Relaxed structures: amorphous SiO2/HfO2 with an oxide layer of 75% Dy and 25% In

Each slab has the added oxide between SiO2 below and HfO2 above. Learned potentials melted, quenched and relaxed it. DFT then relaxed only its middle, for up to 12 steps.

A slab (Dy6Hf24In2O108Si24), relaxed in r2SCAN:
164
Lattice="10.5 0 0 0 10.5 0 0 0 30" pbc="T T F"
O 4.485 0.013 5.16
O 4.401 7.62 5.222
O 4.502 2.638 5.706
O 2.312 8.982 5.8
Si 3.951 9.093 5.759
O 3.802 5.15 5.902
Si 5.057 1.201 6.157
O 6.688 1.162 6.322
O 2.048 3.235 6.534
Si 4.222 6.594 6.503
Si 3.596 3.694 6.55
O 0.42 6.954 6.937
Si 1.615 8.083 7.009
O 8.996 0.065 7.209
O 10.227 4.294 7.159
O 5.656 6.439 7.245
O 4.698 9.013 7.222
O 8.428 6.353 7.435
O 2.917 7.122 7.418
Si 7.608 0.792 7.638
Si 0.862 3.185 7.634
O 4.47 0.941 7.674
Si 9.959 5.845 7.676
O 0.477 1.61 7.817
O 0.916 9.347 7.81
Si 10.395 0.1 8.071
O 4.059 3.789 8.098
Si 6.963 6.134 8.138
O 6.933 4.547 8.428
Si 5.059 10.08 8.37
O 8.03 2.126 8.509
O 6.671 10.283 8.537
O 1.39 3.783 9.061
Si 7.203 3.225 9.329
O 10.227 5.781 9.306
O 6.84 7.06 9.436
O 5.792 2.477 9.572
Si 4.413 3.282 9.587
O 10.098 0.047 9.678
O 4.338 10.035 9.774
Si 0.775 4.832 10.144
O 3.367 2.293 10.36
O 3.434 7.838 10.518
O 4.71 4.555 10.615
O 2.05 5.714 10.587
O 8.505 8.752 10.601
O 7.905 3.633 10.677
Si 7.192 7.865 10.761
Si 4.359 9.071 11.049
Si 9.265 10.158 11.016
O 5.883 8.616 11.305
Si 2.709 6.826 11.5
O 8.211 0.724 11.588
O 0.153 4.31 11.553
O 7.515 6.71 11.918
Si 3.347 2.11 11.966
Si 4.471 4.734 12.211
Dy 8.558 4.642 12.279
O 3.647 9.662 12.328
O 10.207 9.884 12.345
O 1.551 7.566 12.431
O 1.945 1.55 12.55
O 3.204 3.708 12.539
O 3.849 6.211 12.504
O 4.68 1.625 12.715
O 9.6 6.751 13.224
Dy 1.757 9.936 13.157
O 5.641 4.412 13.263
Si 8.044 7.31 13.389
O 7.671 8.815 13.502
Dy 1.146 3.426 13.63
Dy 8.267 0.354 13.671
Si 0.638 6.968 13.676
O 9.379 3.58 13.94
O 1.332 5.636 14.242
Dy 5.095 2.586 14.508
O 7.405 6.318 14.485
O 10.062 1.091 14.802
O 0.736 8.073 14.859
O 3.792 7.91 15.017
In 5.558 6.877 15.074
O 7.312 2.032 15.201
O 3.016 2.94 15.187
O 2.259 10.227 15.345
Hf 9.261 2.82 15.754
In 0.112 9.869 15.817
O 0.723 3.258 15.865
O 8.437 9.668 15.904
O 5.173 0.676 16.024
Dy 2.321 6.572 16.16
Hf 3.878 9.554 16.261
O 4.576 5.542 16.36
O 6.074 8.447 16.402
Si 2.249 3.107 16.62
Si 7.514 8.909 16.996
Hf 6.707 1.381 17.152
O 2.168 4.662 17.283
O 8.863 1.531 17.428
O 9.272 4.239 17.377
O 6.618 3.457 17.509
O 3.821 2.928 17.567
O 3.021 8.032 17.568
O 1.559 2.103 17.842
O 8.39 7.845 17.835
O 0.295 9.672 17.827
O 0.625 6.649 17.902
Hf 4.959 4.57 17.979
O 7.127 10.084 18.138
O 3.211 10.411 18.073
Hf 0.454 4.706 18.434
Hf 10.335 1.039 18.719
O 5.475 1.32 18.837
O 6.551 5.794 18.792
Hf 10.046 8.053 18.9
Hf 7.965 4.346 18.992
O 5.065 8.61 19.047
Hf 3.315 1.617 19.053
Hf 3.017 8.846 19.371
O 9.777 2.819 19.661
O 4.158 5.387 19.739
O 9.591 5.575 19.784
Hf 6 10.196 19.912
O 9.575 10.225 19.976
O 1.52 4.11 20.108
Hf 5.537 6.967 20.143
O 6.822 3.374 20.194
O 1.223 8.441 20.191
O 1.553 1.193 20.3
O 3.95 -0.001 20.599
O 4.066 2.692 20.624
O 6.832 8.557 20.753
O 9.373 7.824 20.915
O 3.83 7.785 21.146
Hf 3.121 4.445 21.345
Hf 0.418 2.699 21.389
Hf 0.017 6.22 21.737
Hf 10.414 9.589 21.741
Hf 5.792 2.74 21.795
O 6.456 6.32 21.806
O 6.609 0.587 21.889
O 2.064 5.957 22.034
Hf 2.968 0.866 22.269
O 10.158 4.291 22.315
O 10.116 1.123 22.411
O 2.216 2.794 22.441
Hf 7.83 7.909 22.35
O 4.85 4.418 22.543
O 7.638 2.998 22.607
O 1.682 9.921 22.572
O 0.596 7.832 22.82
Hf 2.687 7.99 22.824
O 8.772 9.589 22.968
O 4.684 1.609 23.093
O 8.894 6.331 23.056
Hf 8.406 1.247 23.527
O 3.804 9.723 23.524
Hf 5.724 10.174 23.506
Hf 5.491 6.131 23.566
Hf 8.53 4.374 23.741
O 6.289 8.202 23.676
O 3.737 6.863 24.068
O 6.876 5.133 24.54
O 9.128 2.718 24.646
O 6.964 0.555 24.697

A slab (Dy6Hf24In2O108Si24), relaxed in r2SCAN:
164
Lattice="10.5 0 0 0 10.5 0 0 0 29" pbc="T T F"
O 0.985 2.749 5.25
O 1.237 5.369 5.376
O 4.037 5.784 5.447
O 2.121 0.061 5.624
O 10.129 0.573 5.624
O 2.299 7.861 5.601
O 9.185 4.072 5.832
Si 0.334 4.105 5.947
O 6.572 4.59 5.935
Si 2.515 6.272 5.924
O 8.583 8.67 5.929
Si 1.067 1.28 5.959
O 7.373 2.01 6.012
O 6.233 7.219 5.995
Si 5.492 5.781 6.261
Si 7.741 3.559 6.463
Si 1.964 9.177 6.499
Si 9.562 9.841 6.537
O 6.373 9.893 6.468
Si 7.108 8.425 6.628
Si 7.122 0.737 7.027
O 0.416 9.106 7.049
O 1.441 1.63 7.528
O 0.587 4.054 7.547
O 2.531 6.176 7.542
O 8.574 0.166 7.554
O 5.068 5.57 7.822
O 2.905 9.26 7.825
O 7.752 3.458 8.119
O 3.155 3.699 8.092
O 7.347 8.009 8.187
O 6.284 1.317 8.283
Si 1.657 3.068 8.264
Si 3.575 5.255 8.376
Si 7.05 2.448 9.188
Si 2.589 9.333 9.462
Si 7.784 8.063 9.743
O 1.779 0.242 9.819
O 1.685 2.756 9.854
O 3.38 5.618 9.91
O 4.163 9.452 9.924
O 8.218 1.695 10.026
O 8.692 6.73 10.015
O 6.032 3.266 10.153
O 8.558 9.424 10.23
O 1.73 8.31 10.335
O 6.377 8.031 10.602
Si 1.853 1.456 10.845
O 6.38 0.144 10.878
Si 8.01 0.343 10.936
Si 5.439 9.34 10.87
O 10.083 4.617 11.201
Si 8.853 5.718 11.284
O 7.438 4.988 11.542
Si 3.261 5.412 11.489
Si 6.147 3.981 11.615
O 3.055 0.958 11.887
O 0.696 2.054 11.906
O 2.158 4.288 11.913
O 4.749 4.875 11.945
Si 0.642 3.745 12.122
O 2.876 6.761 12.256
O 8.645 0.615 12.356
Dy 1.004 8.081 12.436
O 4.844 9.275 12.39
O 9.158 6.707 12.546
O 6.215 3.062 12.892
Si 3.7 10.361 12.94
O 2.688 9.213 13.552
O 0.267 3.777 13.685
O 0.093 9.633 13.73
Dy 9.949 1.245 13.897
Dy 4.218 7.277 13.981
O 6.114 6.17 14.165
O 4.272 0.552 14.257
Hf 8.043 6.543 14.279
Dy 4.933 4.015 14.381
O 0.463 7.077 14.531
O 3.219 5.482 14.646
In 1.182 5.213 15.039
O 1.675 1.138 15.374
O 8.761 5.183 15.39
Hf 10.255 8.796 15.522
O 9.03 0.007 15.564
O 8.36 7.921 15.604
Hf 3.243 10.059 15.72
O 8.702 2.41 15.804
O 3.678 2.922 15.826
O 4.359 8.337 15.897
O 6.17 3.574 16.023
Si 2.24 2.387 16.218
O 1.122 3.585 16.427
O 1.637 8.946 16.351
Si 8.562 1.049 16.694
Hf 7.936 3.997 16.729
O 3.996 0.428 17.274
O 7.143 0.886 17.464
Dy 5.079 2.486 17.62
O 6.342 6.279 17.65
O 2.826 6.569 17.688
O 10.273 6.668 17.739
O 9.932 9.116 17.674
O 9.78 1.223 17.797
Hf 4.663 7.633 17.828
O 2.346 2.016 17.853
Dy 8.066 7.825 17.947
O 9.448 4.05 18.196
Hf 1.361 8.016 18.209
O 6.11 8.941 18.307
Hf 0.523 2.788 18.404
O 6.942 3.602 18.502
O 3.337 8.91 18.698
O 4.503 4.091 19.001
Hf 2.908 0.299 19.206
Hf 6.682 0.06 19.406
Hf 6.227 5.2 19.383
In 2.926 5.33 19.392
Hf 10.057 5.574 19.37
Hf 9.855 10.396 19.413
O 1.152 4.238 19.54
O 1.192 9.559 19.504
O 4.782 1.099 19.726
O 8.154 6.32 19.726
O 8.235 9.235 19.652
O 4.729 6.651 19.804
O 8.236 1.271 19.928
O 1.03 1.457 19.866
O 1.179 6.792 19.91
O 2.933 0.169 21.511
O 6.442 0.173 21.509
O 9.943 0.172 21.505
O 2.931 5.421 21.513
O 6.44 5.426 21.509
O 9.938 5.425 21.515
O 2.936 2.693 21.711
O 6.439 2.697 21.701
O 9.937 2.7 21.703
O 2.946 7.946 21.708
O 6.445 7.949 21.699
O 9.948 7.947 21.707
Hf 1.185 1.579 21.994
Hf 4.689 1.582 21.996
Hf 8.19 1.581 21.99
Hf 1.195 6.83 22.001
Hf 4.695 6.833 21.994
Hf 8.195 6.832 21.995
Hf 2.937 4.165 23.096
Hf 6.44 4.167 23.09
Hf 9.937 4.165 23.096
Hf 2.946 9.415 23.096
Hf 6.448 9.415 23.091
Hf 9.948 9.418 23.092
O 1.189 0.204 23.466
O 4.691 0.206 23.464
O 8.199 0.206 23.46
O 1.183 3.013 23.523
O 4.691 3.017 23.521
O 8.187 3.016 23.519
O 1.189 5.454 23.473
O 4.687 5.456 23.462
O 8.186 5.458 23.468
O 1.2 8.262 23.528
O 4.701 8.265 23.523
O 8.194 8.265 23.521

A slab (Dy6Hf24In2O108Si24), relaxed in r2SCAN:
164
Lattice="10.5 0 0 0 10.5 0 0 0 29" pbc="T T F"
O 3.092 10.142 5.242
O 5.09 1.649 5.259
O 2.459 2.173 5.275
O 7.808 2.2 5.524
O 2.63 7.328 5.549
Si 3.602 1.123 5.745
O 10.441 2.784 5.839
O 6.095 4.151 5.786
O 2.141 4.635 5.933
O 9.418 0.23 6.003
Si 6.279 2.517 5.976
O 0.182 6.115 5.995
Si 3.26 8.761 6.092
Si 1.507 3.139 6.172
Si 9.194 1.832 6.301
Si 1.749 6.162 6.325
O 4.846 8.746 6.316
O 8.343 5.433 6.432
O 9.32 8.074 6.559
O 6.265 6.781 6.731
Si 6.777 5.261 6.776
Si 9.443 6.507 6.931
O 7.219 9.412 6.854
Si 8.832 9.543 6.955
Si 6.088 8.315 7.222
O 3.617 1.126 7.375
O 6.202 2.205 7.575
O 2.619 8.9 7.57
O 1.699 2.822 7.766
O 8.988 1.961 7.926
O 1.749 6.509 7.932
O 6.53 4.688 8.276
Si 3.077 2.262 8.403
O 4.138 3.494 8.503
O 9.324 9.931 8.454
O 9.465 6.393 8.562
Si 2.61 7.685 8.644
Si 5.746 3.326 8.653
O 5.972 8.357 8.854
O 3.969 6.852 8.958
Si 9.2 0.909 9.11
O 3.021 1.581 9.822
O 10.493 1.472 9.899
Si 5.015 7.667 9.94
O 1.808 8.037 9.976
O 7.95 1.037 10.144
O 10.387 4.193 10.134
Si 9.652 5.72 10.098
O 5.855 3.142 10.268
O 8.082 5.492 10.514
O 4.136 8.826 10.721
Si 0.047 2.771 10.893
O 5.839 6.806 11.009
Si 2.526 8.83 11.167
O 1.775 10.254 11.181
Si 2.491 1.195 11.266
O 10.295 6.54 11.309
Si 8.069 1.481 11.699
O 1.441 2.412 11.723
Si 7.124 6.034 11.679
O 9.247 2.584 11.893
Si 5.678 3.301 11.875
O 3.686 0.966 12.312
O 6.63 2.003 12.306
O 6.482 4.668 12.362
O 8.235 0.142 12.57
O 2.386 8.13 12.597
O 4.421 3.43 12.85
O 7.774 6.804 12.924
Dy 5.8 10.385 13.275
Dy 9.94 6.865 13.456
O 4.768 8.587 13.655
Si 3.203 8.585 13.964
Dy 2.881 1.709 14.233
O 10.301 8.826 14.168
Hf 9.23 0.029 14.365
O 0.473 1.032 14.487
Dy 5.382 4.917 14.472
O 2.67 10.058 14.496
O 5.002 1.099 14.838
O 7.249 9.809 14.915
O 0.643 5.71 15.022
O 2.584 7.661 15.112
O 8.387 1.724 15.223
O 3.388 5.11 15.253
O 1.608 3.227 15.364
Si 1.867 4.788 15.584
O 6.202 3.492 15.712
O 8.898 6.982 15.696
In 7.044 7.909 15.685
O 5.513 6.649 15.768
In 1.185 9.275 15.785
Hf 6.494 1.67 16.06
Dy 10.311 2.221 16.243
O 9.857 10.22 16.503
O 9.447 4.291 16.784
Dy 3.659 6.91 16.918
Hf 10.199 6.254 16.979
O 3.913 9.117 17.106
O 1.713 5.207 17.202
O 1.388 7.877 17.426
O 1.844 1.007 17.581
O 7.085 8.64 17.686
O 7.651 1.019 17.768
O 5.111 1.518 17.826
O 7.045 4.767 18.075
Hf 8.75 9.73 18.109
Hf 3.643 0.097 18.184
O 9.62 7.835 18.403
O 9.98 2.335 18.559
Hf 8.803 4.024 18.653
O 3.881 4.667 18.798
O 4.898 6.977 18.826
O 10.282 5.319 18.966
Hf 1.934 4.812 19.219
Hf 6.426 1.187 19.365
Hf 0.92 1.261 19.379
Hf 5.748 5.195 19.404
Hf 0.857 8.321 19.365
Hf 6.138 8.339 19.439
O 10.238 10.092 19.436
O 5.025 10.108 19.593
O 2.247 9.997 19.753
O 2.038 2.921 19.906
O 7.353 2.969 19.915
O 2.085 6.693 19.892
O 7.558 10.018 19.904
O 7.177 6.633 20
O 0.927 1.303 21.541
O 0.922 4.798 21.542
O 0.924 8.3 21.543
O 6.177 1.298 21.553
O 6.172 4.793 21.555
O 6.174 8.289 21.554
O 3.456 1.297 21.737
O 8.705 1.296 21.747
O 3.452 4.802 21.739
O 3.454 8.3 21.739
O 8.702 8.295 21.75
O 8.699 4.793 21.755
Hf 2.339 3.049 22.02
Hf 7.588 3.043 22.041
Hf 2.338 6.55 22.023
Hf 7.588 6.544 22.041
Hf 2.339 10.05 22.023
Hf 7.591 10.045 22.037
Hf 4.922 1.296 23.134
Hf 10.18 1.296 23.132
Hf 4.921 4.797 23.135
Hf 10.18 4.794 23.134
Hf 4.921 8.296 23.135
Hf 10.178 8.296 23.133
O 0.975 3.049 23.499
O 3.775 3.048 23.55
O 6.218 3.043 23.514
O 0.974 6.547 23.5
O 6.219 6.541 23.514
O 6.217 10.045 23.504
O 0.973 10.051 23.498
O 9.033 3.043 23.567
O 9.034 6.547 23.563
O 3.775 6.55 23.555
O 3.775 10.048 23.557
O 9.032 10.047 23.563

A slab (Dy6Hf24In2O108Si24), relaxed in r2SCAN:
164
Lattice="10.5 0 0 0 10.5 0 0 0 29" pbc="T T F"
O 4.387 8.602 5.149
O 2.157 7.042 5.289
O 7.006 9.18 5.314
O 1.742 9.541 5.367
O 4.971 0.527 5.559
O 9.665 8.575 5.577
Si 2.89 8.423 5.725
Si 5.517 9.542 5.866
O 5.868 2.868 6.004
O 2.182 4.626 6.029
O 10.315 5.756 5.969
O 10.125 0.453 6.097
O 7.888 6.806 6.073
Si 8.16 8.385 6.148
O 8.047 4.34 6.173
Si 0.329 9.527 6.187
O 3.144 2.26 6.312
Si 1.388 6 6.266
Si 4.702 1.822 6.471
O 0.4 2.81 6.487
Si 8.85 5.644 6.638
Si 1.938 3.24 6.792
Si 7.188 3.207 6.896
Si 9.874 1.693 7.069
O 8.286 2.009 7.051
O 3.113 8.473 7.342
O 5.635 9.435 7.479
O 8.072 8.752 7.742
O 0.643 9.047 7.725
O 1.496 6.551 7.798
O 4.987 1.571 8.063
O 8.966 5.626 8.261
Si 1.843 8.073 8.266
O 1.97 3.516 8.377
O 6.578 3.609 8.365
O 10.328 1.296 8.553
Si 6.776 9.222 8.606
Si 5.492 2.635 9.183
O 6.751 7.658 9.297
Si 8.113 6.657 9.41
O 7.178 10.366 9.649
O 4.03 2.984 9.816
O 9.342 7.654 9.843
O 2.266 8.224 9.792
Si 2.425 3.186 9.898
Si 10.419 1.159 10.128
O 6.35 2.138 10.426
O 1.261 2.108 10.539
O 7.645 5.612 10.572
O 10.497 10.084 10.562
O 8.997 1.694 10.686
Si 7.465 1.038 10.806
Si 9.844 8.649 11.015
O 2.416 4.345 11.062
O 5.091 5.123 11.435
Si 2.189 8.028 11.396
O 0.597 7.728 11.671
Si 6.678 5.302 11.865
O 3.089 6.784 11.873
Si 3.553 5.221 11.961
O 8.823 8.65 12.225
O 2.45 9.39 12.169
O 7.312 0.564 12.285
O 7.269 4.097 12.728
O 6.784 6.648 12.806
O 2.814 1.383 12.999
Dy 1.566 3.123 13.265
O 3.348 4.592 13.435
O 0.786 5.225 13.444
Dy 9.835 6.862 13.424
Si 3.028 10.346 13.376
O 4.43 9.707 13.765
Dy 8.044 10.01 13.944
Si 6.842 6.832 14.421
Dy 7.933 3.419 14.647
O 9.927 9.002 14.581
O 10.108 2.977 14.673
O 6.799 8.423 14.728
O 2.033 10.197 14.773
O 8.234 6.038 14.862
In 2.21 5.679 15.011
O 7.418 1.316 15.171
O 5.539 6.282 15.18
O 0.281 6.78 15.362
O 2.692 7.679 15.464
O 1.825 2.656 15.558
Dy 4.668 8.654 15.593
Hf 0.918 8.689 15.806
Si 0.244 3.315 16.168
O 4.271 0.32 16.256
Hf 2.388 0.938 16.422
O 6.494 3.73 16.408
O 3.507 4.785 16.395
O 9.063 4.099 16.635
Dy 6.007 1.575 16.687
O 0.957 4.702 16.742
Hf 9.504 6.264 16.795
Hf 5.33 5.294 17.012
O 7.998 7.479 17.124
O 1.05 10.157 17.277
O 0.209 2.279 17.462
O 4.811 7.228 17.593
O 0.151 7.841 17.659
O 3.13 1.894 18.103
Hf 2.76 4.003 18.15
O 7.276 2.06 18.376
Hf 7.995 3.974 18.377
O 6.772 9.675 18.382
O 6.84 5.58 18.529
O 4.609 4.173 18.587
O 3.52 9.473 18.598
O 9.466 5.511 18.756
Hf 7.189 7.702 18.862
O 2.442 5.855 19.024
Hf 0.19 9.33 19.1
Hf 3.655 7.589 19.157
O 9.324 0.378 19.358
Hf 0.132 1.975 19.41
Hf 7.234 0.52 19.668
Hf 3.493 0.579 19.655
O 1.444 0.477 19.796
O 9.007 3.096 19.948
O 1.623 3.312 19.873
In 0.575 5.951 19.869
O 8.893 8.264 19.869
O 5.348 1.152 20.006
O 5.401 7.933 20.024
O 1.63 8.109 19.965
O 0.088 4.527 21.56
O 3.589 4.527 21.561
O 7.09 4.524 21.561
O 0.096 9.778 21.556
O 3.595 9.773 21.557
O 7.09 9.776 21.559
O 3.592 1.999 21.747
O 7.094 7.246 21.749
O 0.089 2.001 21.754
O 7.087 1.998 21.752
O 0.086 7.25 21.755
O 3.589 7.248 21.757
Hf 1.84 3.116 22.04
Hf 5.338 3.118 22.042
Hf 8.838 3.116 22.042
Hf 1.839 8.364 22.04
Hf 5.342 8.364 22.041
Hf 8.839 8.366 22.04
Hf 0.091 0.529 23.14
Hf 3.592 0.528 23.138
Hf 7.088 0.531 23.143
Hf 0.085 5.779 23.145
Hf 3.586 5.778 23.147
Hf 7.09 5.78 23.144
O 1.837 4.483 23.516
O 5.336 4.486 23.517
O 8.837 4.486 23.516
O 1.844 9.733 23.511
O 5.343 9.736 23.513
O 8.843 9.739 23.508
O 1.843 1.674 23.564
O 5.337 1.679 23.57
O 8.837 1.679 23.569
O 1.833 6.925 23.57
O 5.342 6.927 23.568
O 8.835 6.931 23.575

A slab (Dy6Hf24In2O108Si24), relaxed in r2SCAN:
164
Lattice="10.5 0 0 0 10.5 0 0 0 29" pbc="T T F"
O 2.104 0.169 5.413
O 1.002 2.716 5.35
O 2.278 7.878 5.372
O 9.487 4.816 5.468
O 1.642 5.239 5.479
O 3.65 2.209 5.616
O 10.461 9.365 5.675
Si 0.465 4.179 5.893
Si 2.14 1.703 5.965
Si 1.547 9.244 5.954
O 7.857 9.764 6.021
O 6.905 5.936 6.116
O 4.192 6.049 6.058
Si 2.596 6.413 6.077
O 9.032 7.354 6.058
O 5.622 3.816 6.215
Si 8.516 5.862 6.329
O 6.033 1.217 6.387
Si 9.152 8.893 6.487
Si 4.952 2.414 6.563
Si 5.515 5.344 6.73
Si 6.982 0.121 7.089
O 0.287 3.91 7.483
O 2.01 1.713 7.601
O 2.138 6.531 7.632
O 1.738 9.137 7.558
O 8.753 5.523 7.893
O 6.092 9.52 7.919
O 8.085 0.843 8.073
O 4.447 2.524 8.114
O 9.304 9.105 8.122
O 5.449 5.414 8.366
O 3.814 0.083 8.481
Si 2.284 7.912 8.454
Si 3.244 1.565 8.643
Si 9.769 4.477 8.583
O 3.886 8.082 8.703
Si 4.805 9.402 8.89
Si 8.813 10.288 9.133
O 9.019 3.349 9.417
O 0.192 5.326 9.608
O 1.35 7.777 9.756
Si 5.972 5.208 9.884
O 10.008 0.54 9.965
O 7.2 6.248 9.993
O 2.856 1.995 10.148
O 7.834 9.742 10.249
O 6.626 3.656 10.346
Si 0.485 6.625 10.509
O 5.068 9.551 10.482
Si 8.233 3.488 10.81
O 9.53 7.206 10.984
O 4.913 5.333 11.092
Si 8.154 6.421 11.305
Si 9.856 1.005 11.521
O 8.619 2.143 11.635
Si 2.38 1.62 11.683
O 8.511 4.838 11.685
O 1.35 6.177 11.767
O 2.96 0.093 11.927
O 0.786 1.666 11.903
Si 4.525 10.166 11.926
Dy 5.077 3.182 12.132
O 5.538 0.924 12.195
Dy 7.239 9.585 12.243
O 7.277 7.266 12.355
O 9.488 10.359 12.609
O 3.112 2.648 12.66
O 4.999 8.961 12.901
Dy 5.105 6.71 13.037
Si 1.465 6.599 13.332
O 0.868 8.124 13.506
O 5.765 4.563 13.624
O 3.069 6.337 13.685
O 0.697 5.581 14.292
O 7.95 9.253 14.283
Hf 9.946 9.149 14.399
O 6.05 6.743 15.268
Hf 6.178 4.713 15.515
O 7.267 2.956 15.599
Dy 2.258 5.18 15.646
O 10.457 0.013 15.783
O 9.425 7.67 15.829
O 2.177 7.402 15.928
In 7.192 8.416 15.936
In 1.607 1.407 15.967
O 1.088 3.313 16.001
O 4.449 4.004 16.028
O 2.788 10.213 16.021
O 6.45 0.218 16.169
Si 7.106 1.645 16.504
Si 2.263 8.785 16.608
O 8.49 1.53 17.42
O 8.566 5.367 17.504
O 0.718 5.518 17.647
Dy 4.647 0.09 17.747
O 3.353 1.951 17.679
Dy 10.01 3.605 17.651
Hf 9.744 6.989 17.715
O 6.019 8.483 17.733
O 0.955 8.949 17.677
O 6.047 2.099 17.751
O 5.922 5.296 17.808
O 3.446 8.618 17.79
O 8.639 8.916 17.79
O 0.659 1.6 17.943
O 3.344 5.394 17.864
Hf 4.489 3.623 18.122
Hf 9.887 10.499 18.08
Hf 4.628 6.963 18.309
O 8.387 3.49 19.348
Hf 7.357 5.252 19.282
Hf 2.061 1.843 19.386
Hf 7.283 1.825 19.436
Hf 1.875 5.373 19.365
O 8.383 7.034 19.395
Hf 7.291 8.834 19.37
O 3.091 0.07 19.472
Hf 2.044 8.815 19.493
O 8.442 0.138 19.591
O 3.12 3.601 19.622
O 5.897 0.037 19.677
O 0.621 3.638 19.704
O 0.598 7.122 19.727
O 3.184 7.068 19.743
O 5.834 3.558 19.809
O 0.543 10.387 19.828
O 5.878 7.038 19.853
O 1.731 1.812 21.476
O 6.978 1.808 21.464
O 1.734 5.309 21.483
O 6.981 5.315 21.467
O 1.731 8.805 21.476
O 6.979 8.806 21.471
O 4.451 1.8 21.665
O 9.706 1.81 21.666
O 4.456 5.303 21.673
O 9.707 5.307 21.67
O 4.454 8.801 21.671
O 9.706 8.808 21.664
Hf 5.567 3.552 21.948
Hf 0.322 0.057 21.956
Hf 5.568 0.053 21.953
Hf 0.324 3.558 21.965
Hf 0.325 7.058 21.961
Hf 5.573 7.053 21.959
Hf 8.234 1.807 23.05
Hf 2.987 1.8 23.061
Hf 2.99 5.3 23.066
Hf 8.234 5.307 23.053
Hf 2.986 8.799 23.062
Hf 8.237 8.807 23.053
O 1.695 0.057 23.427
O 6.943 0.063 23.422
O 1.695 3.552 23.44
O 6.942 3.559 23.416
O 1.694 7.059 23.438
O 6.944 7.058 23.432
O 4.138 0.049 23.486
O 9.384 0.057 23.479
O 4.138 3.547 23.483
O 9.382 3.556 23.486
O 4.138 7.049 23.489
O 9.384 7.059 23.48

A slab (Dy6Hf24In2O108Si24), relaxed in r2SCAN:
164
Lattice="10.5 0 0 0 10.5 0 0 0 29" pbc="T T F"
O 3.56 4.599 5.354
O 1.228 3.155 5.557
O 6.222 5.467 5.608
O 5.62 2.829 5.68
O 1.014 5.761 5.707
O 0.452 0.403 5.951
Si 5.069 4.354 6
Si 2.032 4.522 6.006
O 8.871 6.285 6.022
O 6.392 0.08 6.065
O 6.923 8.059 6.129
O 0.21 8.219 6.212
Si 7.275 6.494 6.363
Si 0.953 1.858 6.518
Si 10.4 6.647 6.508
Si 6.131 1.59 6.632
Si 7.186 9.444 6.944
Si 10.399 9.663 6.884
O 2.431 1.623 7.127
O 8.786 9.761 7.054
O 7.603 1.926 7.191
O 10.278 2.245 7.572
O 4.848 4.446 7.607
O 2.263 4.556 7.618
O 5.017 1.381 7.785
O 8.531 4.134 7.947
O 7.056 6.276 7.954
Si 8.781 2.547 8.079
O 0.083 6.417 8.118
Si 3.51 1.493 8.319
O 0.661 9.747 8.33
O 6.623 9.384 8.479
Si 3.548 4.322 8.576
Si 7.683 5.137 8.885
O 3.064 0.186 9.129
O 3.448 2.837 9.224
Si 1.634 10.06 9.606
O 8.883 2.134 9.659
Si 10.199 6.403 9.708
O 3.541 5.374 9.774
O 8.81 10.075 9.778
O 6.471 4.682 9.876
O 8.699 5.824 9.911
Si 7.266 9.597 9.931
O 0.681 0.689 10.398
O 0.563 5.187 10.418
O 10.312 7.8 10.415
Si 9.511 0.865 10.462
O 7.304 8.168 10.68
O 6.444 0.187 10.798
O 2.124 9.127 10.853
Si 3.624 5.47 11.383
Si 6.438 4.789 11.504
O 3.719 7.058 11.671
O 4.051 0.613 11.827
O 4.859 4.54 11.926
Si 0.8 4.629 11.893
O 9.187 0.714 12.02
O 7.545 3.828 12.064
Si 2.613 8.166 12.15
Si 5.507 0.064 12.167
O 2.392 4.855 12.205
Si 6.961 7.837 12.226
O 0.694 3.03 12.261
O 6.459 6.273 12.315
Dy 10.087 8.819 12.316
Dy 2.139 1.246 12.51
O 1.284 7.535 12.725
O 5.907 9 12.657
O 8.294 7.775 13.13
Dy 7.934 2.109 13.202
O 10.469 5.166 13.194
O 6.051 1.056 13.33
O 3.363 9.073 13.278
O 0.938 10.262 13.502
O 2.402 2.409 14.334
Hf 0.79 3.592 14.437
O 6.614 3.495 14.597
O 9.501 2.827 14.712
Dy 5.699 5.653 14.76
Dy 9.479 6.478 14.788
O 10.157 8.461 14.761
Si 3.689 8.865 14.886
Si 0.811 9.56 14.978
O 4.528 7.509 15.104
Dy 5.035 2.04 15.201
O 4.294 10.265 15.539
O 2.172 8.849 15.552
O 7.237 1.347 15.749
O 4.282 4.447 15.81
O 0.442 5.089 15.755
O 7.655 5.62 15.787
O 0.296 0.158 16.015
Hf 8.005 3.17 16.097
O 6.532 3.746 17.421
O 5.27 1.627 17.463
O 2.06 3.933 17.529
Hf 3.73 5.199 17.533
In 7.268 0.397 17.605
O 9.098 1.789 17.596
O 9.119 4.259 17.592
O 2.155 6.528 17.618
O 9.311 6.77 17.587
In 3.939 0.087 17.692
O 5.563 6.358 17.706
Hf 0.47 5.251 17.831
Hf 0.117 0.342 17.941
O 2.075 1.104 17.859
Hf 7.487 5.561 17.954
O 5.966 9.396 18.055
O 8.839 9.691 18.258
O 0.672 9.081 18.836
O 3.649 8.994 18.901
Hf 2.209 2.654 19.149
O 4.031 3.953 19.064
Hf 5.456 7.854 19.125
Hf 9.342 8.014 19.141
Hf 5.701 2.795 19.153
Hf 2.156 7.761 19.219
Hf 9.093 2.969 19.282
O 0.411 3.943 19.393
O 7.428 7.073 19.497
O 7.347 1.516 19.585
O 7.452 4.246 19.605
O 0.294 1.467 19.683
O 3.948 1.494 19.709
O 0.39 6.622 19.652
O 3.856 6.611 19.69
O 2.135 2.618 21.314
O 5.638 2.622 21.311
O 9.129 2.625 21.316
O 2.151 7.867 21.307
O 5.645 7.871 21.307
O 9.137 7.872 21.314
O 2.14 0.092 21.503
O 5.644 0.096 21.502
O 9.142 0.095 21.506
O 2.144 5.34 21.507
O 5.644 5.343 21.51
O 9.144 5.346 21.517
Hf 0.391 1.208 21.797
Hf 3.892 1.21 21.792
Hf 7.392 1.214 21.794
Hf 0.396 6.456 21.797
Hf 3.896 6.459 21.794
Hf 7.392 6.462 21.799
Hf 2.142 3.872 22.9
Hf 5.641 3.872 22.899
Hf 9.139 3.873 22.904
Hf 2.146 9.12 22.892
Hf 5.645 9.124 22.892
Hf 9.143 9.125 22.897
O 0.386 2.576 23.27
O 3.891 2.578 23.267
O 7.385 2.58 23.272
O 0.396 5.018 23.329
O 3.89 5.022 23.325
O 7.391 5.023 23.329
O 0.401 7.827 23.264
O 3.899 7.829 23.265
O 7.389 7.831 23.271
O 0.394 10.267 23.323
O 3.893 10.271 23.317
O 7.395 10.274 23.32
